Relaxed structures: Pm-3m FeCo(110) on Pnma CaZrO3(001)

4 cells of FeCo(110) on 1 of CaZrO3(001), with [001] along [100]; the film is strained by +1.9% and +0.0% in the plane and −1.1% along its normal. The learned potential PET-MAD placed the film on the substrate, for up to three pairs of terminations. DFT then relaxed up to 6 Å on each side of the interface, with the rest of the substrate held and the rest of the film rigid, and the same atoms of each slab alone.

The interface (14 Ca, 24 Co, 24 Fe, 42 O and 14 Zr atoms), relaxed in r2SCAN+rVV10:
118
Lattice="5.7655 0 0 0 7.9986 0 0 0 43.2" pbc="T T F"
O 2.029 0.068 6.598
O 2.03 3.935 6.6
O 5.543 6.001 6.789
Ca 3.173 6.002 7.107
Ca 3.115 2.001 7.32
O 5.495 2.001 7.387
Zr 0.277 4.067 7.426
Zr 0.278 7.933 7.425
O 4.092 4.366 8.528
O 4.093 7.634 8.529
O 1.03 4.343 9.231
O 1.03 7.654 9.23
O 2.599 2 9.553
Ca 5.446 5.999 10.143
Zr 2.924 0.001 10.16
Zr 2.924 3.998 10.16
Ca 0.325 2 10.317
O 3.122 5.999 10.773
O 4.588 0.486 11.315
O 4.587 3.514 11.315
O 1.732 0.454 11.88
O 1.732 3.545 11.88
O 0.239 5.999 12.379
Ca 3.185 2 12.901
Zr 0 0 12.976
Zr 0 3.999 12.976
Ca 2.581 5.999 13.051
O 5.527 2 13.573
O 4.034 4.454 14.072
O 4.034 7.544 14.072
O 1.151 4.454 14.665
O 1.151 7.544 14.665
O 2.644 2 15.165
Ca 5.464 5.999 15.687
Zr 2.883 0 15.762
Ca 0.302 2 15.837
Zr 2.883 3.999 15.762
O 3.122 5.999 16.359
O 4.615 0.454 16.858
O 4.615 3.545 16.858
O 1.732 0.454 17.451
O 1.732 3.545 17.451
O 0.239 5.999 17.951
Zr 0 0 18.548
Ca 3.185 2 18.473
Zr 0 3.999 18.548
Ca 2.581 5.999 18.623
O 5.527 2 19.145
O 4.034 4.454 19.644
O 4.034 7.544 19.644
O 1.149 4.435 20.238
O 1.151 7.559 20.238
O 2.607 1.999 20.842
Ca 5.452 5.999 21.24
Zr 2.905 4.011 21.327
Zr 2.897 7.982 21.333
Ca 0.209 2.02 21.446
O 3.104 5.999 21.806
O 4.674 0.331 22.382
O 4.687 3.715 22.367
O 1.939 0.193 23.198
O 1.945 3.803 23.192
O 5.595 6.016 23.531
Zr 0.134 0.008 24.123
Ca 3.319 1.973 24.051
O 5.704 2.022 24.083
Zr 0.146 4.063 24.124
Ca 3.169 5.935 24.067
O 4.11 4.024 25.308
O 4.123 7.831 25.35
Fe 2.589 3.299 26.745
Fe 2.544 7.304 26.748
Fe 5.493 3.242 26.818
Co 1.159 5.293 26.831
Co 1.174 1.3 26.915
Co 4.046 1.256 26.942
Co 4.086 5.272 26.905
Fe 5.533 7.284 26.855
Fe 2.612 1.291 28.805
Fe 5.493 1.288 28.822
Co 1.175 3.292 28.795
Co 4.046 3.283 28.811
Fe 2.614 5.286 28.776
Fe 5.496 5.283 28.803
Co 1.179 7.28 28.807
Co 4.044 7.273 28.815
Co 1.169 1.287 30.803
Co 4.051 1.287 30.805
Fe 2.608 3.29 30.792
Fe 5.496 3.29 30.79
Co 1.173 5.286 30.796
Co 4.051 5.284 30.795
Fe 2.611 7.287 30.796
Fe 5.495 7.286 30.794
Fe 2.611 1.29 32.775
Fe 5.494 1.29 32.775
Co 1.17 3.29 32.775
Co 4.053 3.29 32.775
Fe 2.611 5.289 32.775
Fe 5.494 5.289 32.775
Co 1.17 7.289 32.775
Co 4.053 7.289 32.775
Co 1.17 1.29 34.753
Co 4.053 1.29 34.753
Fe 2.611 3.29 34.753
Fe 5.494 3.29 34.753
Co 1.17 5.289 34.753
Co 4.053 5.289 34.753
Fe 2.611 7.289 34.753
Fe 5.494 7.289 34.753
Fe 2.611 1.29 36.732
Fe 5.494 1.29 36.732
Co 1.17 3.29 36.732
Co 4.053 3.29 36.732
Fe 2.611 5.289 36.732
Fe 5.494 5.289 36.732
Co 1.17 7.289 36.732
Co 4.053 7.289 36.732

The strained slab of Pm-3m FeCo(110) alone (24 Co and 24 Fe atoms), relaxed in r2SCAN+rVV10:
48
Lattice="5.7655 0 0 0 7.9986 0 0 0 23.04" pbc="T T F"
Co 1.19 1.324 6.643
Co 4.071 1.324 6.643
Fe 2.63 3.324 6.562
Fe 5.513 3.323 6.563
Co 1.188 5.323 6.643
Co 4.073 5.323 6.643
Fe 2.631 7.322 6.563
Fe 5.513 7.323 6.562
Fe 2.631 1.324 8.528
Fe 5.513 1.325 8.527
Fe 2.631 5.324 8.527
Fe 5.513 5.323 8.528
Co 1.19 3.324 8.552
Co 4.071 3.324 8.552
Co 1.188 7.323 8.552
Co 4.072 7.324 8.552
Co 1.189 1.323 10.535
Co 4.072 1.323 10.535
Fe 2.631 3.322 10.532
Fe 5.513 3.323 10.531
Co 1.19 5.322 10.535
Co 4.071 5.322 10.535
Fe 2.631 7.323 10.531
Fe 5.513 7.322 10.532
Fe 2.631 1.324 12.509
Fe 5.513 1.324 12.509
Co 1.189 3.324 12.509
Co 4.072 3.324 12.509
Fe 2.631 5.323 12.509
Fe 5.513 5.323 12.509
Co 1.189 7.323 12.509
Co 4.072 7.323 12.509
Co 1.189 1.324 14.488
Co 4.072 1.324 14.488
Fe 2.631 3.324 14.488
Fe 5.513 3.324 14.488
Co 1.189 5.323 14.488
Co 4.072 5.323 14.488
Fe 2.631 7.323 14.488
Fe 5.513 7.323 14.488
Fe 2.631 1.324 16.466
Fe 5.513 1.324 16.466
Co 1.189 3.324 16.466
Co 4.072 3.324 16.466
Fe 2.631 5.323 16.466
Fe 5.513 5.323 16.466
Co 1.189 7.323 16.466
Co 4.072 7.323 16.466
